Relaxed structures from a DFT study of an adatom of Te on free-standing monolayer GaTe

They can include metastable forms and reference structures, such as a clean host or a free molecule. Learned potentials proposed many of the starting structures, and made any amorphous part.

A slab (Ga72Te73, charge -1, net moment 1 μB), relaxed in r2SCAN+rVV10:
145
Lattice="24.3866 0 0 -12.1933 21.1194 0 0 0 21" pbc="T T F"
Te 4.052 2.367 6.745
Te -6.087 19.929 6.745
Te 0.002 2.315 6.833
Te 8.12 2.344 6.767
Te 12.192 2.346 6.758
Te 16.263 2.346 6.76
Te 20.333 2.354 6.761
Te -2.026 5.859 6.782
Te 2.025 5.857 6.786
Te 6.094 5.869 6.767
Te 10.158 5.868 6.756
Te 14.228 5.869 6.756
Te 18.295 5.869 6.764
Te -4.062 9.39 6.775
Te 0 9.386 6.78
Te 4.062 9.389 6.774
Te 8.127 9.392 6.76
Te 12.194 9.393 6.755
Te 16.261 9.392 6.762
Te -6.101 12.919 6.78
Te -2.034 12.91 6.78
Te 2.033 12.91 6.779
Te 6.1 12.918 6.776
Te 10.155 12.916 6.754
Te 14.234 12.917 6.761
Te -8.156 16.447 6.83
Te -4.077 16.429 6.787
Te -0.001 16.427 6.775
Te 4.074 16.428 6.778
Te 8.161 16.448 6.835
Te 12.191 16.447 6.818
Te -2.033 19.946 6.768
Te 2.035 19.945 6.764
Te 6.098 19.939 6.755
Te 10.175 19.94 6.823
Te -10.173 19.944 6.853
Ga 4.097 0.022 8.041
Ga 12.195 -0.001 8.021
Ga 20.312 0.007 8.042
Ga 6.08 3.516 8.021
Ga 10.157 3.519 8.014
Ga 14.228 3.52 8.013
Ga 18.3 3.517 8.019
Ga -4.061 7.038 8.029
Ga 0 7.039 8.043
Ga 4.061 7.037 8.03
Ga 8.127 7.045 8.018
Ga 12.193 7.044 8.01
Ga 16.261 7.044 8.017
Ga -6.098 10.567 8.027
Ga -2.031 10.563 8.036
Ga 2.032 10.562 8.035
Ga 6.098 10.566 8.025
Ga 10.162 10.574 8.013
Ga 14.226 10.572 8.015
Ga -4.067 14.084 8.042
Ga 0 14.082 8.036
Ga 4.068 14.084 8.037
Ga 8.138 14.082 8.046
Ga 12.192 14.076 8.038
Ga -2.037 17.601 8.032
Ga 2.037 17.601 8.028
Ga 6.101 17.611 8.048
Ga -4.078 21.11 8.022
Ga 4.076 21.115 8.018
Ga 2.037 3.509 8.058
Ga 22.354 3.513 8.055
Ga 16.25 14.086 8.052
Ga -6.105 17.613 8.057
Ga 10.188 17.619 8.135
Ga 14.204 17.606 8.136
Ga 12.185 21.1 8.144
Ga 12.195 -0.002 10.446
Ga 6.076 3.508 10.449
Ga 10.157 3.519 10.44
Ga 14.228 3.52 10.439
Ga 18.305 3.511 10.445
Ga 8.126 7.045 10.443
Ga 12.193 7.044 10.436
Ga 16.262 7.043 10.443
Ga 10.163 10.576 10.439
Ga 14.224 10.576 10.44
Ga -4.087 21.111 10.449
Ga 4.082 21.115 10.444
Ga 2.036 3.502 10.486
Ga 22.356 3.509 10.482
Ga -4.061 7.039 10.455
Ga 0 7.036 10.469
Ga 4.062 7.037 10.456
Ga -6.098 10.565 10.454
Ga -2.032 10.562 10.462
Ga 2.033 10.561 10.461
Ga 6.098 10.564 10.452
Ga -8.136 14.09 10.479
Ga -4.069 14.085 10.468
Ga 0 14.083 10.462
Ga 4.069 14.085 10.463
Ga 8.139 14.082 10.472
Ga 12.192 14.154 10.462
Ga -6.112 17.615 10.485
Ga -2.038 17.603 10.458
Ga 2.036 17.602 10.455
Ga 6.102 17.613 10.474
Ga -8.173 21.097 10.476
Ga 8.198 21.081 10.465
Ga 10.202 17.626 10.575
Ga 14.186 17.595 10.575
Ga 12.17 21.09 10.583
Te 4.074 2.346 11.736
Te 8.127 2.348 11.694
Te 16.259 2.349 11.694
Te 20.315 2.337 11.713
Te 12.194 2.351 11.696
Te -2.037 5.871 11.723
Te 2.036 5.869 11.722
Te 6.102 5.865 11.701
Te 10.163 5.868 11.694
Te 14.225 5.868 11.693
Te 18.287 5.864 11.701
Te -4.068 9.387 11.711
Te 0.001 9.389 11.72
Te 4.068 9.387 11.71
Te 8.135 9.39 11.699
Te 12.193 9.388 11.691
Te 16.252 9.388 11.7
Te -6.097 12.902 11.722
Te -2.031 12.908 11.719
Te 2.033 12.909 11.717
Te 6.097 12.904 11.718
Te 10.173 12.904 11.708
Te 14.213 12.905 11.708
Te -4.063 16.431 11.722
Te 0 16.432 11.712
Te 4.061 16.43 11.719
Te 8.119 16.422 11.736
Te -6.094 19.958 11.736
Te -2.033 19.955 11.702
Te 2.038 19.953 11.702
Te 6.103 19.961 11.713
Te -0.002 2.363 11.763
Te -8.12 16.419 11.76
Te 12.186 16.405 11.872
Te -10.204 19.919 11.9
Te 10.143 19.949 11.883
Te 12.72 19.072 14.255

A slab (Ga72Te73, charge -1, net moment 1 μB), relaxed in r2SCAN+rVV10:
145
Lattice="24.3866 0 0 -12.1933 21.1194 0 0 0 21" pbc="T T F"
Te 0.002 2.363 6.748
Te 10.143 19.928 6.748
Te 4.053 2.313 6.835
Te 12.178 2.344 6.763
Te 16.247 2.345 6.759
Te 20.319 2.343 6.766
Te 8.108 2.352 6.764
Te -2.04 5.868 6.768
Te 2.029 5.856 6.786
Te 6.081 5.857 6.784
Te 10.147 5.867 6.768
Te 14.213 5.868 6.76
Te 18.282 5.868 6.759
Te -4.073 9.391 6.766
Te -0.008 9.388 6.775
Te 4.055 9.384 6.781
Te 8.117 9.388 6.777
Te 12.181 9.39 6.767
Te 16.247 9.393 6.763
Te -6.098 12.912 6.757
Te -2.047 12.916 6.782
Te 2.02 12.908 6.78
Te 6.088 12.907 6.78
Te 10.157 12.916 6.783
Te 14.206 12.913 6.762
Te -8.136 16.443 6.827
Te -4.109 16.446 6.844
Te -0.021 16.426 6.782
Te 4.054 16.425 6.775
Te 8.131 16.426 6.785
Te 12.212 16.445 6.833
Te -6.119 19.936 6.828
Te -2.043 19.936 6.759
Te 2.019 19.943 6.766
Te 6.087 19.944 6.767
Te -10.156 19.938 6.857
Ga 8.13 0.005 8.045
Ga 24.349 0.016 8.041
Ga -2.027 3.514 8.021
Ga 10.14 3.515 8.023
Ga 14.213 3.519 8.016
Ga 18.284 3.518 8.015
Ga -0.007 7.036 8.031
Ga 4.055 7.036 8.043
Ga 8.115 7.037 8.032
Ga 12.18 7.042 8.022
Ga 16.248 7.043 8.015
Ga 20.314 7.043 8.021
Ga -6.107 10.573 8.02
Ga -2.044 10.565 8.03
Ga 2.022 10.56 8.036
Ga 6.086 10.56 8.037
Ga 10.153 10.565 8.031
Ga 14.214 10.572 8.022
Ga -0.013 14.082 8.041
Ga 4.055 14.08 8.036
Ga 8.122 14.081 8.042
Ga 16.249 14.068 8.043
Ga 2.017 17.599 8.03
Ga 6.092 17.599 8.03
Ga -0.021 21.113 8.021
Ga 4.053 21.117 8.021
Ga 8.132 21.109 8.02
Ga 2.017 3.509 8.058
Ga 6.087 3.511 8.057
Ga -4.085 14.079 8.053
Ga 12.192 14.084 8.056
Ga -10.148 17.601 8.145
Ga -6.135 17.616 8.145
Ga -2.047 17.609 8.054
Ga 10.159 17.609 8.057
Ga -8.128 21.098 8.145
Ga -2.024 3.509 10.448
Ga 10.136 3.509 10.449
Ga 14.212 3.519 10.442
Ga 18.283 3.518 10.441
Ga 12.179 7.042 10.448
Ga 16.247 7.044 10.441
Ga 20.314 7.044 10.446
Ga -6.11 10.579 10.446
Ga 14.217 10.579 10.448
Ga -0.028 21.113 10.447
Ga 4.052 21.116 10.446
Ga 8.138 21.11 10.448
Ga 2.019 3.503 10.486
Ga 6.086 3.508 10.484
Ga -0.009 7.036 10.457
Ga 4.055 7.034 10.469
Ga 8.116 7.037 10.458
Ga -2.044 10.563 10.456
Ga 2.021 10.559 10.462
Ga 6.087 10.56 10.463
Ga 10.153 10.563 10.457
Ga -4.087 14.079 10.479
Ga -0.015 14.083 10.467
Ga 4.054 14.081 10.462
Ga 8.124 14.082 10.468
Ga 12.193 14.087 10.483
Ga -8.137 14.16 10.466
Ga -2.048 17.611 10.48
Ga 2.018 17.6 10.457
Ga 6.091 17.601 10.456
Ga 10.165 17.611 10.485
Ga -12.165 21.098 10.475
Ga -4.142 21.078 10.468
Ga -10.133 17.594 10.584
Ga -6.149 17.625 10.585
Ga -8.114 21.09 10.585
Te -0.021 2.346 11.734
Te 8.126 2.335 11.716
Te 12.183 2.347 11.698
Te 16.247 2.349 11.697
Te 20.313 2.346 11.694
Te -2.048 5.864 11.702
Te 2.018 5.868 11.723
Te 6.091 5.87 11.725
Te 10.153 5.862 11.705
Te 14.216 5.866 11.698
Te 18.278 5.866 11.697
Te -4.081 9.389 11.703
Te -0.013 9.385 11.713
Te 4.054 9.388 11.72
Te 8.122 9.385 11.714
Te 12.188 9.387 11.705
Te 16.247 9.387 11.697
Te -6.121 12.904 11.717
Te -2.042 12.902 11.723
Te 2.022 12.907 11.718
Te 6.085 12.907 11.72
Te 10.151 12.901 11.724
Te 14.23 12.907 11.714
Te -4.065 16.421 11.742
Te -0.006 16.428 11.723
Te 4.054 16.43 11.712
Te 8.116 16.429 11.722
Te -2.048 19.96 11.718
Te 2.017 19.951 11.704
Te 6.087 19.953 11.702
Te 10.147 19.956 11.733
Te 4.056 2.363 11.764
Te 12.17 16.417 11.763
Te -8.134 16.409 11.887
Te -10.134 19.925 11.895
Te -6.089 19.951 11.887
Te -8.662 19.071 14.252

A slab (Ga72Te73, charge -2), relaxed in r2SCAN+rVV10:
145
Lattice="24.3866 0 0 -12.1933 21.1194 0 0 0 21" pbc="T T F"
Te 4.051 2.384 6.699
Te -6.069 19.911 6.699
Te 8.122 2.341 6.759
Te 12.202 2.346 6.754
Te 16.278 2.344 6.769
Te 20.352 2.358 6.765
Te -2.013 5.85 6.802
Te 2.027 5.851 6.797
Te 6.102 5.874 6.768
Te 10.166 5.872 6.755
Te 14.238 5.873 6.761
Te 18.305 5.869 6.777
Te -4.055 9.392 6.791
Te 0.007 9.386 6.795
Te 4.07 9.392 6.784
Te 8.138 9.4 6.772
Te 12.203 9.403 6.773
Te 16.268 9.398 6.779
Te -6.101 12.93 6.805
Te -2.028 12.91 6.795
Te 2.044 12.911 6.794
Te 6.116 12.926 6.8
Te 10.159 12.927 6.764
Te 14.252 12.924 6.766
Te -4.08 16.426 6.798
Te 0.008 16.425 6.783
Te 4.093 16.429 6.799
Te -2.022 19.944 6.766
Te 2.049 19.943 6.768
Te 6.115 19.929 6.763
Te 0.012 2.269 6.929
Te -8.188 16.472 6.932
Te 8.197 16.462 6.909
Te 12.213 16.468 6.92
Te -10.152 19.947 6.911
Te 10.211 19.936 6.919
Ga 6.065 3.505 8.005
Ga 10.157 3.516 8.005
Ga 14.236 3.519 8.012
Ga 18.322 3.511 8.026
Ga -4.047 7.035 8.041
Ga 4.066 7.032 8.032
Ga 8.132 7.048 8.02
Ga 12.199 7.048 8.014
Ga 16.271 7.047 8.026
Ga -6.092 10.575 8.043
Ga -2.023 10.563 8.049
Ga 2.041 10.561 8.046
Ga 6.108 10.569 8.037
Ga 10.169 10.591 8.027
Ga 14.235 10.591 8.031
Ga 0.007 14.083 8.046
Ga -2.036 17.601 8.032
Ga 2.047 17.601 8.035
Ga -4.092 21.097 8.005
Ga 0.009 21.115 8.017
Ga 4.095 21.108 8.022
Ga 20.316 0.016 8.076
Ga 4.165 0.055 8.089
Ga -2.026 3.504 8.089
Ga 2.068 3.498 8.077
Ga 0.012 7.035 8.058
Ga -4.061 14.089 8.06
Ga 4.079 14.085 8.056
Ga 8.156 14.083 8.085
Ga 12.206 14.061 8.082
Ga 16.247 14.089 8.093
Ga -6.096 17.639 8.078
Ga 6.115 17.616 8.083
Ga 10.215 17.626 8.251
Ga -10.194 17.664 8.28
Ga -12.15 21.055 8.277
Ga 6.05 3.478 10.435
Ga 10.153 3.514 10.43
Ga 14.233 3.518 10.437
Ga 8.127 7.043 10.445
Ga 12.197 7.045 10.439
Ga -4.122 21.097 10.435
Ga 0.003 21.113 10.442
Ga 4.103 21.107 10.45
Ga 2.071 3.488 10.506
Ga 18.327 3.501 10.454
Ga 22.357 3.5 10.515
Ga -4.05 7.035 10.468
Ga 0.013 7.03 10.485
Ga 4.069 7.03 10.459
Ga 16.27 7.046 10.451
Ga -6.092 10.572 10.47
Ga -2.023 10.563 10.476
Ga 2.042 10.559 10.473
Ga 6.107 10.563 10.464
Ga 10.171 10.596 10.454
Ga 14.228 10.599 10.458
Ga -4.065 14.092 10.486
Ga 0.007 14.085 10.473
Ga 4.08 14.086 10.483
Ga 8.157 14.078 10.511
Ga 16.243 14.089 10.518
Ga 12.207 14.222 10.504
Ga -6.103 17.646 10.508
Ga -2.037 17.605 10.459
Ga 2.042 17.603 10.462
Ga 6.112 17.621 10.509
Ga -8.358 20.981 10.51
Ga 8.258 21.059 10.498
Ga 10.221 17.632 10.699
Ga 14.159 17.664 10.736
Ga 12.216 21.029 10.733
Te 4.085 2.311 11.737
Te 8.124 2.342 11.671
Te 16.263 2.348 11.69
Te 20.316 2.335 11.743
Te 12.194 2.35 11.687
Te 6.108 5.849 11.687
Te -2.028 5.875 11.741
Te 2.049 5.868 11.732
Te 10.166 5.863 11.689
Te 14.229 5.866 11.693
Te 18.293 5.861 11.704
Te -4.061 9.386 11.72
Te 0.009 9.39 11.73
Te 4.077 9.381 11.715
Te 8.145 9.387 11.703
Te 12.199 9.387 11.694
Te 16.257 9.389 11.707
Te -6.086 12.902 11.744
Te -2.022 12.909 11.73
Te 2.038 12.908 11.727
Te 6.1 12.896 11.738
Te 10.191 12.903 11.739
Te 14.214 12.904 11.748
Te -4.053 16.437 11.733
Te 0.004 16.437 11.715
Te 4.06 16.432 11.735
Te -6.113 19.978 11.74
Te -2.039 19.962 11.686
Te 2.044 19.957 11.7
Te 6.111 19.97 11.735
Te 0.014 2.373 11.781
Te -8.098 16.424 11.783
Te 8.104 16.41 11.784
Te 12.176 16.41 12.044
Te 10.137 19.941 12.037
Te -10.255 19.894 12.224
Te 12.284 18.835 14.301

A slab (Ga72Te73, charge -2), relaxed in r2SCAN+rVV10:
145
Lattice="24.3866 0 0 -12.1933 21.1194 0 0 0 21" pbc="T T F"
Te 4.05 2.361 6.738
Te 20.353 2.36 6.74
Te 10.165 5.87 6.75
Te 14.237 5.871 6.749
Te 10.146 12.921 6.735
Te 14.257 12.921 6.735
Te -6.088 19.923 6.739
Te 6.106 19.923 6.74
Te 8.124 2.341 6.761
Te 12.201 2.344 6.75
Te 16.278 2.342 6.76
Te -2.012 5.849 6.793
Te 2.029 5.849 6.793
Te 6.098 5.866 6.765
Te 18.305 5.867 6.764
Te -4.054 9.39 6.779
Te 0.008 9.384 6.788
Te 4.07 9.39 6.78
Te 8.135 9.394 6.764
Te 12.202 9.403 6.759
Te 16.268 9.395 6.764
Te -6.099 12.929 6.793
Te -2.028 12.911 6.788
Te 2.044 12.911 6.788
Te 6.116 12.928 6.793
Te -4.079 16.428 6.793
Te 0.008 16.426 6.781
Te 4.095 16.428 6.793
Te -2.029 19.943 6.766
Te 2.045 19.943 6.766
Te 0.009 2.272 6.917
Te -8.187 16.467 6.918
Te 8.203 16.466 6.917
Te 12.203 16.457 6.911
Te -10.177 19.934 6.911
Te 10.196 19.933 6.911
Ga 6.075 3.507 8.014
Ga 10.161 3.518 8.003
Ga 14.24 3.518 8.003
Ga 18.327 3.507 8.013
Ga -4.049 7.034 8.029
Ga 4.066 7.033 8.03
Ga 8.131 7.045 8.014
Ga 16.272 7.045 8.013
Ga 12.201 7.05 8.002
Ga -6.092 10.573 8.029
Ga -2.024 10.562 8.04
Ga 2.041 10.562 8.04
Ga 6.109 10.572 8.029
Ga 10.167 10.595 8.012
Ga 14.236 10.595 8.012
Ga 0.008 14.082 8.04
Ga -2.036 17.6 8.031
Ga 2.051 17.6 8.03
Ga -4.084 21.104 8.015
Ga 0.008 21.115 8.014
Ga 4.1 21.104 8.013
Ga 4.112 0.024 8.078
Ga 20.294 0.023 8.077
Ga 2.053 3.502 8.078
Ga 22.351 3.502 8.078
Ga 0.008 7.034 8.051
Ga 12.202 14.034 8.076
Ga -4.063 14.086 8.051
Ga 4.08 14.085 8.051
Ga 8.161 14.08 8.077
Ga 16.242 14.081 8.077
Ga -6.099 17.622 8.079
Ga 6.116 17.622 8.078
Ga 10.223 17.63 8.264
Ga 14.18 17.632 8.266
Ga 12.203 21.061 8.265
Ga 6.068 3.493 10.442
Ga 10.162 3.518 10.429
Ga 14.24 3.519 10.428
Ga 18.335 3.494 10.441
Ga 8.13 7.046 10.439
Ga 16.273 7.046 10.438
Ga 12.201 7.05 10.428
Ga 10.176 10.609 10.44
Ga 14.227 10.609 10.44
Ga -4.1 21.104 10.443
Ga 0.008 21.114 10.44
Ga 4.115 21.104 10.442
Ga 2.057 3.498 10.505
Ga 22.347 3.498 10.505
Ga -4.053 7.035 10.457
Ga 0.009 7.031 10.477
Ga 4.069 7.034 10.457
Ga -6.093 10.569 10.456
Ga -2.025 10.561 10.466
Ga 2.042 10.561 10.466
Ga 6.11 10.569 10.457
Ga -4.066 14.087 10.478
Ga 0.008 14.083 10.467
Ga 4.083 14.087 10.478
Ga 8.167 14.079 10.504
Ga 16.236 14.079 10.504
Ga 12.202 14.272 10.499
Ga -6.101 17.627 10.506
Ga -2.033 17.602 10.458
Ga 2.049 17.602 10.458
Ga 6.118 17.627 10.505
Ga -8.282 21.027 10.501
Ga 8.295 21.03 10.5
Ga 10.242 17.642 10.718
Ga 14.16 17.644 10.72
Ga 12.203 21.039 10.718
Te 4.087 2.325 11.734
Te 8.134 2.347 11.68
Te 16.269 2.348 11.678
Te 20.316 2.327 11.733
Te 12.201 2.351 11.682
Te -2.031 5.874 11.73
Te 2.048 5.874 11.731
Te 6.109 5.857 11.691
Te 10.171 5.868 11.682
Te 14.232 5.868 11.682
Te 18.294 5.858 11.691
Te -4.063 9.385 11.709
Te 0.008 9.39 11.721
Te 4.079 9.385 11.709
Te 8.15 9.391 11.69
Te 12.202 9.393 11.677
Te 16.254 9.391 11.69
Te -6.088 12.9 11.73
Te -2.023 12.908 11.722
Te 2.039 12.908 11.721
Te 6.104 12.899 11.731
Te 10.197 12.908 11.733
Te 14.206 12.908 11.733
Te -4.048 16.432 11.732
Te 0.008 16.435 11.709
Te 4.065 16.432 11.731
Te -6.101 19.971 11.735
Te -2.032 19.958 11.692
Te 2.048 19.958 11.691
Te 6.117 19.972 11.733
Te 0.008 2.377 11.776
Te -8.097 16.414 11.776
Te 8.113 16.414 11.775
Te 12.2 16.453 12.102
Te -10.174 19.938 12.101
Te 10.185 19.939 12.092
Te 12.199 18.77 14.265

A slab (Ga72Te73, charge -2), relaxed in r2SCAN+rVV10:
145
Lattice="24.3866 0 0 -12.1933 21.1194 0 0 0 21" pbc="T T F"
Te 8.118 2.323 6.736
Te 20.312 2.325 6.745
Te -2.023 5.879 6.745
Te 6.062 5.883 6.736
Te -8.119 16.441 6.741
Te 12.16 16.441 6.742
Te 12.177 2.343 6.767
Te 16.25 2.344 6.767
Te 10.136 5.861 6.761
Te 14.213 5.864 6.752
Te 18.29 5.862 6.763
Te -4.07 9.387 6.768
Te -0.001 9.369 6.796
Te 4.04 9.369 6.795
Te 8.11 9.388 6.766
Te 12.177 9.391 6.751
Te 16.249 9.391 6.752
Te -6.106 12.915 6.767
Te -2.042 12.91 6.782
Te 2.02 12.904 6.79
Te 6.081 12.91 6.781
Te 10.146 12.915 6.766
Te 14.214 12.923 6.762
Te -4.087 16.448 6.795
Te -0.016 16.43 6.79
Te 4.056 16.431 6.791
Te 8.127 16.448 6.795
Te -2.067 19.948 6.795
Te 2.02 19.945 6.782
Te 6.107 19.948 6.795
Te 0.015 2.334 6.912
Te 4.029 2.335 6.913
Te 2.02 5.792 6.921
Te -10.173 19.978 6.911
Te -6.175 19.987 6.92
Te 10.215 19.986 6.92
Ga 12.17 0 8.032
Ga 16.256 0 8.032
Ga 10.121 3.504 8.014
Ga 14.213 3.515 8.016
Ga 18.304 3.505 8.017
Ga -4.048 7.027 8.017
Ga 8.086 7.027 8.014
Ga 12.173 7.038 8.004
Ga 16.251 7.038 8.006
Ga -2.037 10.554 8.033
Ga 6.077 10.553 8.031
Ga 10.143 10.565 8.015
Ga 14.213 10.569 8.005
Ga 18.284 10.565 8.016
Ga -8.139 14.114 8.015
Ga -4.08 14.092 8.032
Ga -0.012 14.082 8.042
Ga 4.052 14.081 8.042
Ga 8.12 14.092 8.031
Ga 12.179 14.113 8.015
Ga 2.02 17.602 8.042
Ga 8.106 0.024 8.079
Ga 20.32 0.022 8.081
Ga 6.128 3.547 8.079
Ga 22.308 3.542 8.08
Ga -0.024 7.022 8.081
Ga 4.067 7.022 8.079
Ga 2.02 10.554 8.053
Ga -6.132 17.601 8.08
Ga -2.051 17.606 8.053
Ga 6.091 17.606 8.054
Ga 10.171 17.6 8.08
Ga 14.214 17.559 8.079
Ga 0.042 0.032 8.265
Ga 4 0.034 8.267
Ga 2.023 3.461 8.267
Ga 10.104 3.504 10.443
Ga 14.212 3.514 10.441
Ga 18.319 3.505 10.445
Ga -4.041 7.014 10.445
Ga 8.078 7.012 10.442
Ga 12.173 7.038 10.43
Ga 16.251 7.038 10.431
Ga -6.102 10.566 10.441
Ga 10.141 10.565 10.44
Ga 14.213 10.569 10.431
Ga -8.148 14.127 10.443
Ga 12.187 14.127 10.443
Ga 8.104 0.03 10.506
Ga 12.172 0.003 10.459
Ga 16.253 0.003 10.46
Ga 20.321 0.028 10.508
Ga -1.887 3.433 10.502
Ga 5.918 3.426 10.502
Ga -0.028 7.019 10.508
Ga 4.07 7.018 10.506
Ga -2.04 10.554 10.46
Ga 2.02 10.551 10.48
Ga 6.081 10.554 10.459
Ga -4.081 14.089 10.46
Ga -0.013 14.081 10.469
Ga 4.054 14.081 10.469
Ga 8.121 14.088 10.459
Ga -6.137 17.6 10.507
Ga -2.054 17.608 10.48
Ga 2.02 17.603 10.469
Ga 6.094 17.607 10.48
Ga 10.177 17.597 10.507
Ga -10.173 17.787 10.502
Ga 0.057 0.04 10.719
Ga 3.98 0.044 10.721
Ga 2.022 3.44 10.721
Te 8.103 2.373 11.736
Te 12.172 2.359 11.693
Te 16.252 2.358 11.694
Te 20.322 2.373 11.736
Te -2.059 5.848 11.736
Te 6.098 5.845 11.735
Te 10.145 5.867 11.68
Te 14.212 5.871 11.684
Te 18.28 5.867 11.682
Te -4.081 9.378 11.694
Te -0.019 9.394 11.734
Te 4.06 9.393 11.733
Te 8.121 9.376 11.692
Te 12.182 9.387 11.684
Te 16.243 9.388 11.685
Te -6.121 12.91 11.693
Te -2.05 12.905 11.712
Te 2.02 12.91 11.724
Te 6.09 12.904 11.711
Te 10.16 12.91 11.692
Te 14.213 12.912 11.681
Te -8.167 16.427 11.735
Te -4.075 16.419 11.734
Te -0.011 16.428 11.724
Te 4.051 16.427 11.724
Te 8.115 16.418 11.733
Te 12.208 16.427 11.735
Te -2.037 19.952 11.732
Te 2.019 19.955 11.712
Te 6.075 19.951 11.734
Te 2.021 5.897 11.778
Te -6.084 19.935 11.777
Te 10.122 19.932 11.778
Te 0.002 2.338 12.091
Te 4.029 2.336 12.106
Te -10.175 19.97 12.099
Te 2.02 1.169 14.264

A slab (Ga72Te73, charge -2), relaxed in HSE06:
145
Lattice="24.5458 0 0 -12.2729 21.2573 0 0 0 21" pbc="T T F"
Te 4.069 2.373 6.747
Te 12.273 2.357 6.75
Te 20.478 2.371 6.747
Te 14.323 5.907 6.75
Te 10.205 13.003 6.742
Te 14.34 13.003 6.74
Te -6.138 20.052 6.744
Te 6.139 20.052 6.746
Te 8.168 2.355 6.76
Te 16.377 2.354 6.759
Te -2.033 5.886 6.801
Te 2.034 5.886 6.802
Te 6.128 5.904 6.77
Te 10.222 5.907 6.751
Te 18.419 5.904 6.767
Te -4.086 9.449 6.786
Te 0.001 9.443 6.798
Te 4.087 9.449 6.788
Te 8.178 9.454 6.769
Te 12.272 9.462 6.759
Te 16.368 9.454 6.767
Te -6.146 13.009 6.798
Te -2.048 12.991 6.796
Te 2.049 12.991 6.797
Te 6.146 13.009 6.8
Te -4.113 16.532 6.798
Te 0 16.528 6.785
Te 4.113 16.531 6.799
Te -2.05 20.069 6.767
Te 2.051 20.069 6.766
Te 0.001 2.284 6.923
Te -8.25 16.572 6.919
Te 8.25 16.571 6.921
Te 12.273 16.564 6.913
Te -10.256 20.059 6.915
Te 10.257 20.058 6.916
Ga 6.108 3.528 8.01
Ga 10.22 3.538 7.996
Ga 14.326 3.538 7.994
Ga 18.437 3.528 8.008
Ga -4.084 7.078 8.029
Ga 4.084 7.078 8.032
Ga 8.175 7.089 8.01
Ga 12.273 7.095 7.995
Ga 16.371 7.089 8.007
Ga -6.139 10.638 8.027
Ga -2.045 10.628 8.042
Ga 2.046 10.628 8.044
Ga 6.14 10.638 8.031
Ga 10.226 10.661 8.009
Ga 14.32 10.661 8.007
Ga -4.098 14.175 8.05
Ga 0 14.171 8.042
Ga -2.056 17.712 8.027
Ga 2.056 17.712 8.028
Ga -4.118 21.24 8.008
Ga 0 21.25 8.007
Ga 4.118 21.24 8.008
Ga 4.125 0.019 8.079
Ga 20.423 0.018 8.078
Ga 2.057 3.522 8.078
Ga 22.49 3.522 8.077
Ga 0 7.078 8.054
Ga 12.273 14.127 8.079
Ga 4.098 14.175 8.052
Ga 8.206 14.171 8.076
Ga 16.34 14.171 8.073
Ga -6.149 17.734 8.074
Ga 6.149 17.733 8.076
Ga 10.283 17.742 8.264
Ga 14.264 17.743 8.263
Ga 12.274 21.195 8.264
Ga 10.22 3.539 10.447
Ga 14.325 3.539 10.446
Ga 12.273 7.095 10.447
Ga 2.062 3.52 10.531
Ga 6.101 3.516 10.464
Ga 18.444 3.516 10.462
Ga 22.484 3.52 10.53
Ga -4.088 7.079 10.482
Ga 0 7.075 10.506
Ga 4.088 7.078 10.485
Ga 8.175 7.09 10.461
Ga 16.371 7.09 10.458
Ga -6.142 10.635 10.48
Ga -2.047 10.628 10.495
Ga 2.047 10.628 10.496
Ga 6.142 10.635 10.484
Ga 10.234 10.674 10.463
Ga 14.312 10.674 10.461
Ga -4.1 14.176 10.502
Ga 0 14.173 10.494
Ga 4.1 14.176 10.504
Ga 8.212 14.167 10.528
Ga 16.334 14.167 10.525
Ga 12.273 14.379 10.53
Ga -6.148 17.74 10.526
Ga -2.053 17.715 10.48
Ga 2.053 17.715 10.481
Ga 6.148 17.739 10.528
Ga -8.353 21.157 10.53
Ga -4.132 21.24 10.462
Ga 0 21.249 10.458
Ga 4.131 21.24 10.462
Ga 8.348 21.161 10.53
Ga 10.298 17.754 10.745
Ga 14.246 17.755 10.744
Ga 12.273 21.179 10.744
Te 4.108 2.342 11.747
Te 20.438 2.343 11.746
Te 8.181 2.36 11.693
Te 12.273 2.364 11.692
Te 16.365 2.361 11.691
Te -2.054 5.911 11.749
Te 6.143 5.894 11.708
Te 10.231 5.903 11.694
Te 14.316 5.903 11.692
Te 18.403 5.895 11.706
Te -4.098 9.444 11.728
Te 0 9.449 11.743
Te 4.098 9.444 11.731
Te 8.195 9.448 11.707
Te 16.352 9.447 11.704
Te 12.274 9.451 11.692
Te -6.135 12.981 11.746
Te -2.045 12.99 11.741
Te 2.044 12.99 11.743
Te 6.135 12.981 11.749
Te 10.253 12.987 11.746
Te 14.294 12.986 11.745
Te -4.082 16.537 11.746
Te 0 16.541 11.728
Te 4.082 16.537 11.748
Te -6.144 20.099 11.746
Te -2.051 20.086 11.705
Te 2.051 20.086 11.705
Te 6.144 20.099 11.746
Te 0 2.395 11.795
Te 2.053 5.911 11.751
Te -8.154 16.517 11.789
Te 8.154 16.517 11.793
Te 12.273 16.578 12.136
Te -10.258 20.06 12.123
Te 10.254 20.062 12.117
Te 12.28 18.883 14.26
